Relaxed structures from a DFT study of CCHC adsorbed on Ru(10-11)

They can include metastable forms and reference structures, such as a clean host or a free molecule. Learned potentials proposed many of the starting structures, and made any amorphous part.

A slab (C3HRu56), relaxed in rev-vdW-DF2 with the first 28 atoms held:
60
Lattice="9.7555 0 0 -4.8777 9.4871 0 0 0 22.5" pbc="T T F"
Ru 3.493 0 6
Ru 8.371 1.355 6
Ru 3.493 2.711 6
Ru -1.385 4.066 6
Ru 3.493 5.421 6
Ru -1.385 6.777 6
Ru 3.493 8.132 6
Ru 0.866 0 6.343
Ru 5.743 1.355 6.343
Ru 0.866 2.711 6.343
Ru 5.744 4.066 6.343
Ru 0.866 5.421 6.343
Ru 5.744 6.777 6.343
Ru 0.866 8.132 6.343
Ru 7.241 0 8.058
Ru 2.363 1.355 8.058
Ru 7.241 2.711 8.058
Ru 2.363 4.066 8.058
Ru -2.515 5.421 8.058
Ru 2.363 6.777 8.058
Ru -2.515 8.132 8.058
Ru 4.614 0 8.401
Ru -0.264 1.355 8.401
Ru 4.614 2.711 8.401
Ru -0.264 4.066 8.401
Ru 4.614 5.421 8.401
Ru -0.264 6.777 8.401
Ru 4.614 8.132 8.401
Ru 6.103 1.359 10.12
Ru 1.235 2.725 10.142
Ru 6.084 4.07 10.148
Ru 6.098 6.784 10.149
Ru 1.208 8.138 10.149
Ru -3.64 9.482 10.14
Ru 1.22 5.425 10.153
Ru 8.344 2.733 10.446
Ru 3.467 9.471 10.444
Ru 3.471 1.362 10.469
Ru 3.473 4.085 10.485
Ru -1.414 5.409 10.511
Ru 3.464 6.797 10.513
Ru -1.407 8.121 10.482
Ru 4.973 0.001 12.124
Ru 4.975 2.713 12.13
Ru 0.136 6.794 12.149
Ru 0.172 1.362 12.19
Ru 0.127 4.064 12.217
Ru 5.015 5.415 12.152
Ru 5.007 8.152 12.217
Ru 7.215 1.357 12.439
Ru 2.396 2.73 12.441
Ru 2.329 5.418 12.433
Ru -2.553 6.788 12.431
Ru -2.482 9.486 12.44
Ru 7.236 4.075 12.494
Ru 2.358 8.13 12.499
C 8.63 0.093 13.283
C -1.133 2.624 13.284
C 8.806 1.359 14.066
H 9.021 1.358 15.142

A slab (C3HRu56), relaxed in rev-vdW-DF2 with the first 28 atoms held:
60
Lattice="9.7555 0 0 -4.8777 9.4871 0 0 0 22.5" pbc="T T F"
Ru 3.493 0 6
Ru 8.371 1.355 6
Ru 3.493 2.711 6
Ru -1.385 4.066 6
Ru 3.493 5.421 6
Ru -1.385 6.777 6
Ru 3.493 8.132 6
Ru 0.866 0 6.343
Ru 5.743 1.355 6.343
Ru 0.866 2.711 6.343
Ru 5.744 4.066 6.343
Ru 0.866 5.421 6.343
Ru 5.744 6.777 6.343
Ru 0.866 8.132 6.343
Ru 7.241 0 8.058
Ru 2.363 1.355 8.058
Ru 7.241 2.711 8.058
Ru 2.363 4.066 8.058
Ru -2.515 5.421 8.058
Ru 2.363 6.777 8.058
Ru -2.515 8.132 8.058
Ru 4.614 0 8.401
Ru -0.264 1.355 8.401
Ru 4.614 2.711 8.401
Ru -0.264 4.066 8.401
Ru 4.614 5.421 8.401
Ru -0.264 6.777 8.401
Ru 4.614 8.132 8.401
Ru 1.219 0.008 10.131
Ru 1.223 2.709 10.126
Ru 1.203 5.424 10.149
Ru 1.224 8.139 10.142
Ru 6.129 1.361 10.156
Ru 6.095 4.069 10.158
Ru 6.082 6.785 10.159
Ru 3.492 1.362 10.467
Ru 8.344 2.735 10.468
Ru 3.47 4.067 10.488
Ru -1.418 5.433 10.495
Ru 3.468 6.772 10.499
Ru -1.423 8.138 10.48
Ru 3.475 9.473 10.464
Ru 0.122 1.353 12.124
Ru 0.11 4.066 12.146
Ru 0.127 6.784 12.14
Ru 5.001 8.151 12.149
Ru 5.029 0.019 12.193
Ru 4.998 2.703 12.226
Ru 5.004 5.432 12.154
Ru 7.242 4.128 12.443
Ru 2.321 5.415 12.417
Ru -2.544 6.794 12.426
Ru 2.356 8.085 12.433
Ru 7.364 1.359 12.499
Ru 2.315 2.76 12.455
Ru -2.527 9.461 12.491
C 3.596 1.363 13.336
C 5.836 1.279 13.684
C 4.643 1.79 14.256
H 4.523 2.386 15.167
